Relaxed structures from a DFT study of a C vacancy near the interface of SiO2 on 4H-SiC(1-100)

They can include metastable forms and reference structures, such as a clean host or a free molecule. Learned potentials proposed many of the starting structures, and made any amorphous part.

A periodic cell (C159H8O138Si224), relaxed in HSE06:
529
Lattice="12.3112 10.0772 0 -12.3112 10.0772 0 -0.1149 0.7693 25.09" pbc="T T T"
Si -4.689 5.165 0.199
Si 4.527 5.27 0.195
C -4.548 7.07 0.215
C 7.761 7.062 0.21
C -7.704 7.187 0.166
C 4.606 7.184 0.17
H -9.269 10.021 0.186
H 3.031 10.015 0.193
Si -4.692 15.234 0.204
Si 4.524 15.35 0.185
C 1.487 17.252 0.249
Si 1.48 5.283 0.339
C 1.488 7.173 0.262
Si 1.474 15.361 0.327
Si -1.563 5.142 0.377
C -1.572 7.034 0.392
Si -1.573 15.207 0.372
C -1.575 17.1 0.376
Si 3.028 2.776 1.147
C -3.162 4.538 1.145
Si -9.256 7.754 1.139
Si -6.147 7.766 1.069
Si 3.057 7.75 1.148
Si 6.164 7.762 1.068
Si 3.022 12.852 1.132
C -6.239 14.648 1.076
C 6.072 14.649 1.062
Si -0.02 2.64 1.17
Si -3.131 2.692 1.238
C -0.01 4.528 1.196
C 3.036 4.668 1.208
Si -0.032 7.75 1.208
Si 9.21 7.747 1.208
Si -3.102 7.753 1.223
C -9.27 9.623 1.209
C -6.148 9.649 1.188
C -3.131 9.649 1.218
C -0.083 9.628 1.221
C 3.04 9.618 1.217
C 6.164 9.647 1.175
C 9.185 9.645 1.191
Si -0.024 12.714 1.179
Si -6.222 12.764 1.182
Si 6.092 12.763 1.15
C -3.169 14.608 1.156
C -0.016 14.6 1.186
C 3.031 14.746 1.194
Si -0.038 17.825 1.189
C -0.087 19.704 1.198
Si -3.146 12.766 1.282
C 1.523 2.073 2.038
Si -10.823 10.257 2.039
Si -7.724 10.273 2.043
Si 4.59 10.271 2.036
C 1.525 12.15 2.042
C -7.762 12.172 2.045
C 4.547 12.171 2.012
C -1.574 2.073 2.078
Si -4.66 10.266 2.128
Si -1.595 10.255 2.122
Si 1.496 10.257 2.061
Si 7.661 10.263 2.099
Si 10.715 10.255 2.101
C -1.575 12.148 2.097
C -4.704 12.162 2.141
C 7.629 12.16 2.077
Si -6.202 5.213 2.882
Si -3.133 5.21 2.93
Si 6.11 5.211 2.897
C -6.163 7.111 2.865
C 3.057 7.125 2.935
C 6.148 7.11 2.868
Si -3.136 15.281 2.934
C -0.036 17.162 2.943
C 3.051 17.205 2.925
Si -0.024 5.189 2.969
Si 3.051 5.238 2.97
C -3.108 7.107 2.971
C -0.024 7.089 2.966
Si -0.033 15.264 2.955
Si 3.043 15.318 2.955
C -3.109 17.177 2.957
Si -1.577 2.696 3.836
Si 1.502 2.685 3.821
C -4.669 4.594 3.811
C -1.584 4.583 3.825
C 4.587 4.59 3.83
Si -7.709 7.743 3.789
Si -4.656 7.741 3.829
Si 1.519 7.725 3.845
Si 4.605 7.742 3.798
Si 7.664 7.737 3.818
C -10.838 9.609 3.805
C -7.722 9.63 3.816
C 1.499 9.617 3.84
C 4.594 9.632 3.815
Si -7.75 12.779 3.845
Si 1.511 12.77 3.821
Si 4.567 12.78 3.802
Si 7.647 12.782 3.834
C -4.67 14.672 3.828
C -1.586 14.659 3.827
C 1.509 14.657 3.842
C 4.585 14.671 3.809
Si -1.569 17.798 3.839
Si 1.5 17.801 3.82
C 1.52 4.573 3.859
Si -1.564 7.725 3.854
C -4.663 9.633 3.879
C -1.582 9.614 3.875
C 7.664 9.623 3.851
C 10.724 9.61 3.853
Si -4.691 12.789 3.913
Si -1.575 12.773 3.853
Si -0.046 0.168 4.715
C -0.042 2.066 4.705
Si -9.296 10.215 4.672
Si -6.213 10.287 4.745
Si -0.032 10.25 4.734
Si 3.047 10.252 4.707
Si 6.121 10.263 4.712
Si 9.197 10.256 4.734
C -9.286 12.107 4.69
C -0.031 12.148 4.719
C 3.043 12.148 4.703
C -3.116 12.155 4.743
C 6.109 12.156 4.692
C 9.194 12.153 4.717
Si -3.116 10.258 4.752
C -6.255 12.182 4.838
Si -4.655 5.232 5.592
Si -1.568 5.219 5.601
Si 1.539 5.164 5.642
Si 4.609 5.208 5.607
C -7.718 7.116 5.573
C -4.655 7.131 5.604
C -1.562 7.108 5.622
C 1.531 7.078 5.628
C 4.601 7.111 5.587
C 7.678 7.134 5.593
Si -4.63 15.326 5.595
Si -1.57 15.296 5.602
Si 1.499 15.281 5.613
Si 4.59 15.298 5.584
C -1.571 17.183 5.609
C 1.489 17.162 5.595
C -9.35 9.546 6.43
Si -0.05 2.69 6.473
C 3.118 4.474 6.536
C -3.105 4.597 6.481
C -0.034 4.578 6.502
Si -3.106 7.744 6.498
Si -0.021 7.724 6.51
Si 3.068 7.733 6.491
Si -6.199 7.766 6.482
Si 6.141 7.75 6.477
C -3.11 9.631 6.515
C -0.028 9.616 6.504
C 3.048 9.623 6.484
C 6.129 9.636 6.481
C 9.205 9.634 6.503
C -6.229 9.677 6.501
Si -9.26 12.576 6.493
Si -3.083 12.787 6.507
Si -0.029 12.775 6.489
Si 3.045 12.776 6.471
Si 6.123 12.781 6.458
Si 9.203 12.783 6.487
C -6.15 14.74 6.485
C -3.094 14.676 6.492
C -0.042 14.661 6.502
C 3.053 14.667 6.492
C 6.121 14.668 6.465
Si -3.1 17.826 6.491
Si -0.041 17.801 6.495
Si 3.032 17.772 6.464
C -0.063 19.685 6.484
Si -6.176 12.882 6.678
C 1.458 2.032 7.345
Si -7.879 10.287 7.271
C 4.59 12.154 7.324
C 7.662 12.16 7.349
C -1.571 2.084 7.387
Si -10.849 10.219 7.358
Si -4.655 10.278 7.379
Si -1.56 10.26 7.4
Si 1.509 10.256 7.378
Si 4.589 10.26 7.355
Si 7.669 10.268 7.369
Si 10.738 10.263 7.39
C -4.598 12.165 7.391
C -1.545 12.16 7.405
C 1.503 12.15 7.359
C -6.165 7.124 8.239
Si 6.126 15.307 8.228
Si -6.154 15.359 8.248
Si -3.095 5.23 8.259
Si -0.038 5.22 8.28
Si 3.085 5.207 8.29
C -3.095 7.121 8.269
C -0.03 7.112 8.293
C 3.076 7.107 8.27
C 6.166 7.155 8.253
Si -3.084 15.315 8.267
Si -0.041 15.3 8.281
Si 3.059 15.296 8.278
C -3.09 17.207 8.268
C -0.034 17.193 8.283
C 3.061 17.188 8.26
Si -7.521 12.88 8.939
Si 1.516 2.696 9.09
C -4.649 4.601 9.088
C 1.506 4.585 9.136
Si 4.634 7.741 9.146
Si -7.69 7.751 9.112
Si -4.631 7.753 9.145
C -10.807 9.626 9.141
C -4.624 9.636 9.138
C 4.602 9.623 9.121
C 7.692 9.649 9.143
C -7.721 9.654 9.066
Si -4.59 12.795 9.145
Si 1.498 12.773 9.125
Si 4.601 12.785 9.074
Si 7.672 12.791 9.115
C -4.631 14.687 9.104
C 1.497 14.663 9.146
Si 1.518 17.818 9.145
Si -1.546 2.715 9.171
C -1.574 4.606 9.205
C 4.654 4.659 9.182
Si -1.573 7.747 9.184
Si 1.525 7.738 9.15
Si 7.693 7.769 9.155
C -1.546 9.636 9.177
C 1.51 9.626 9.155
C 10.762 9.642 9.169
Si -1.536 12.791 9.19
C -1.569 14.684 9.214
C 4.615 14.673 9.158
Si -1.572 17.83 9.181
C -9.157 12.16 9.769
C 3.063 12.127 9.906
C 6.119 12.155 9.95
Si 3.067 10.231 10.007
Si -9.235 10.258 9.957
Si -6.179 10.279 9.957
Si -3.084 10.277 10.043
Si 6.137 10.274 9.988
Si 9.227 10.285 10.04
C -6.143 12.155 9.953
C -3.077 12.16 10.037
C 9.21 12.166 10.011
C 0.012 2.098 10.079
Si -0.013 10.269 10.085
C 0.004 12.174 10.109
Si -0.014 20.35 10.069
Si -4.653 5.241 10.833
Si -4.641 15.327 10.847
Si 1.498 5.238 10.902
C -7.639 7.13 10.902
C -4.623 7.139 10.926
C 1.53 7.128 10.926
C 4.682 7.136 10.935
C 7.695 7.149 10.936
Si 1.491 15.316 10.91
C 1.524 17.206 10.921
Si 4.675 5.247 10.983
Si -1.584 5.261 11.01
C -1.593 7.153 10.99
Si -1.58 15.34 11.018
Si 4.657 15.309 10.962
C -1.591 17.234 10.987
Si -9.216 12.793 11.51
Si 3.047 12.785 11.6
C 3.057 4.598 11.711
C -9.224 9.587 11.745
C -6.167 9.687 11.724
Si -6.218 12.768 11.692
Si 6.079 12.763 11.699
C 3.045 14.674 11.728
Si 3.12 17.787 11.744
C -3.181 4.573 11.772
Si 3.121 7.705 11.769
Si -6.13 7.816 11.809
Si -0.021 7.762 11.804
Si 6.19 7.824 11.829
C 3.083 9.577 11.79
C -3.082 9.701 11.83
C 6.151 9.694 11.755
C 9.235 9.709 11.829
Si -3.079 12.771 11.802
Si 9.225 12.773 11.781
C -3.174 14.649 11.786
C 6.216 14.637 11.839
Si -0.021 17.845 11.799
Si 0.009 2.758 11.882
C -0.031 4.652 11.91
Si -3.133 7.825 11.866
C -0.009 9.627 11.882
Si 0.001 12.833 11.921
C -6.083 14.64 11.85
C -0.033 14.73 11.923
Si -3.124 17.91 11.869
C -0.007 19.709 11.868
C -7.775 12.178 12.538
C 1.651 2.061 12.564
Si -10.721 10.234 12.647
Si -7.709 10.291 12.606
Si -4.66 10.342 12.647
Si 4.602 10.292 12.642
C 1.628 12.137 12.645
C -4.692 12.21 12.628
C 4.526 12.181 12.578
C 7.618 12.212 12.622
C -1.55 2.098 12.689
Si 1.579 10.23 12.684
Si 7.662 10.347 12.661
C -1.556 12.168 12.719
Si -1.541 10.295 12.787
Si 10.778 10.304 12.777
O -3.608 4.954 13.123
O -3.597 15.024 13.14
O 3.286 6.924 13.216
O 3.292 17.018 13.199
O -0.065 7.096 13.301
O -0.07 17.185 13.299
Si 2.998 5.333 13.421
O -5.929 7.518 13.438
Si 2.999 15.429 13.428
O 6.398 7.522 13.456
O -3.344 7.576 13.496
Si -5.14 14.53 13.512
Si 7.162 14.535 13.5
O -3.328 17.658 13.499
Si 0.093 5.501 13.603
Si 0.093 15.592 13.608
H -1.607 2.494 13.712
H -1.614 12.552 13.746
O 2.143 2.543 13.842
O 2.133 12.616 13.924
O -4.99 12.918 13.867
O 7.326 12.926 13.858
H -7.678 9.847 14.013
H 4.642 9.842 14.047
Si -8.537 12.863 14.064
Si 3.772 12.872 14.108
O 1.577 5.241 14.169
O -10.558 9.739 14.184
O -4.712 9.738 14.161
O 1.736 9.728 14.216
O 7.624 9.742 14.175
O 1.578 15.345 14.176
O 4.018 4.405 14.286
Si -4.66 8.113 14.316
Si 7.67 8.116 14.326
O 4.008 14.497 14.304
O -1.488 9.833 14.36
O 10.83 9.852 14.353
O -5.677 5.129 14.834
O -0.903 5.087 14.804
O -5.653 15.213 14.846
O -0.905 15.172 14.805
O -8.137 12.17 15.442
O 4.204 12.178 15.473
Si 1.779 19.098 15.63
O 2.795 7.752 15.74
Si 1.767 9.012 15.659
O 2.805 17.835 15.721
O -4.658 7.845 15.911
O 7.67 7.841 15.919
Si -1.122 9.421 15.887
O 0.254 18.626 15.926
Si -1.111 19.508 15.877
O 0.242 8.539 15.954
Si -0.957 4.687 16.37
O -7.228 6.421 16.445
O 5.074 6.417 16.444
O -1.281 13.176 16.449
Si -0.968 14.761 16.367
Si -6.2 15.25 16.361
Si 6.113 15.248 16.359
O -1.275 3.103 16.458
O -2.351 8.685 16.599
O -2.338 18.772 16.596
O -10.01 10.112 16.719
O 2.294 10.106 16.744
Si -8.316 7.54 16.813
Si 3.991 7.535 16.825
O -0.796 10.702 16.795
O 11.532 10.706 16.789
Si -8.11 12.922 16.876
Si 4.205 12.926 16.908
O -6.82 13.864 16.911
O 5.488 13.879 16.948
O 2.963 3.86 17.091
O 0.464 4.932 17.144
O -2.168 5.453 17.095
O -7.672 9.034 17.068
O 4.633 9.031 17.081
O 2.957 13.934 17.097
O 0.452 15.007 17.145
O -2.189 15.519 17.083
O -4.87 5.27 17.22
Si -3.804 8.362 17.227
Si 8.523 8.366 17.232
O -4.898 15.362 17.26
Si -0.6 2.041 17.471
Si -0.611 12.117 17.469
O 0.947 2.43 17.718
Si -8.704 10.159 17.689
Si 3.603 10.157 17.708
O 0.937 12.504 17.716
Si 1.547 3.929 17.843
Si 1.537 14.004 17.841
O -8.109 11.654 17.887
O 4.196 11.653 17.914
Si -3.51 5.535 17.994
O -4.526 9.643 17.965
O 7.79 9.643 17.966
Si -3.516 15.615 18.002
O 3.263 7.119 18.215
O 3.265 17.203 18.203
O -3.641 7.143 18.319
O -3.621 17.225 18.324
O -1.266 2.139 18.93
O -1.276 12.223 18.929
O -3.444 4.372 19.14
O -3.442 14.452 19.147
O -9.105 9.616 19.163
O 3.206 9.61 19.181
O 1.825 4.33 19.381
O 1.817 14.408 19.377
Si -8.974 8.04 19.54
Si -4.3 10.21 19.502
Si 8.011 10.211 19.505
Si 3.338 8.033 19.553
O -2.733 9.794 19.648
O 9.579 9.8 19.647
O -4.43 11.871 19.782
O 7.88 11.872 19.785
O -7.504 7.788 20.152
O 4.81 7.78 20.155
Si -3.766 13.338 20.312
Si 8.547 13.34 20.31
O -0.615 8.181 20.372
O 2.078 17.729 20.446
O -0.617 18.26 20.364
Si -1.035 2.176 20.531
O 2.08 7.644 20.461
O -5.311 9.325 20.468
O 7 9.322 20.469
Si -1.039 12.256 20.53
Si -1.644 9.39 20.766
Si -1.646 19.466 20.764
Si 1.214 4.346 20.877
Si 1.208 14.428 20.872
O 0.193 3.101 21.013
O 0.186 13.184 21.011
O 0.41 15.836 21.045
O -2.411 2.815 21.082
O 0.412 5.753 21.052
Si 0.618 7.361 21.075
Si -6.213 8.082 21.072
Si 6.098 8.078 21.076
O -0.791 10.742 21.057
O 11.518 10.74 21.062
O -2.416 12.889 21.087
Si 0.619 17.444 21.065
O -5.389 6.693 21.257
O 6.92 6.687 21.261
O -4.543 14.267 21.433
O 7.778 14.276 21.431
O 2.429 4.146 21.964
O -2.626 8.983 21.974
O 9.676 8.972 21.964
O 2.427 14.226 21.953
Si -4.52 5.659 22.17
Si -4.526 15.727 22.174
O -3.082 6.437 22.364
O -3.086 16.502 22.361
O -6.832 8.368 22.531
O 5.474 8.359 22.533
O 0.632 7.889 22.589
O 0.637 17.974 22.578
Si -2.938 7.895 23.092
O -9.378 8.98 23.142
O 2.926 8.977 23.15
Si -2.944 17.962 23.082
Si 2.74 4.501 23.513
Si 2.734 14.583 23.503
Si -7.84 8.937 23.631
Si 4.466 8.931 23.633
O -5.001 5.473 23.722
Si 1.397 8.786 23.67
O -11.558 10.297 23.699
O 0.742 10.29 23.712
O -5.003 15.541 23.727
Si 1.403 18.868 23.66
O 4.088 5.413 23.777
O -7.35 10.499 23.771
O 4.958 10.493 23.763
O 4.083 15.492 23.767
O 1.456 5.41 23.933
O -4.309 8.239 23.935
O 7.997 8.23 23.928
O -1.839 10.95 23.934
O 10.481 10.944 23.907
O -4.675 10.972 23.895
O 7.637 10.973 23.879
O 1.449 15.491 23.92
H -1.622 5.5 24.055
O -1.666 8.112 24.078
H -1.647 15.557 24.053
O -1.669 18.177 24.062
Si -0.342 1.03 24.576
O 2.863 3.258 24.591
Si -0.345 11.104 24.596
Si -6.146 11.194 24.591
Si 6.165 11.19 24.574
Si -3.26 11.28 24.646
Si 9.059 11.28 24.618
O 2.85 13.336 24.576
O -0.101 2.646 24.781
O -0.106 12.719 24.792
O -6.352 12.8 24.794
O 5.954 12.797 24.764
O 9.071 12.899 24.829
O -3.272 12.896 24.873
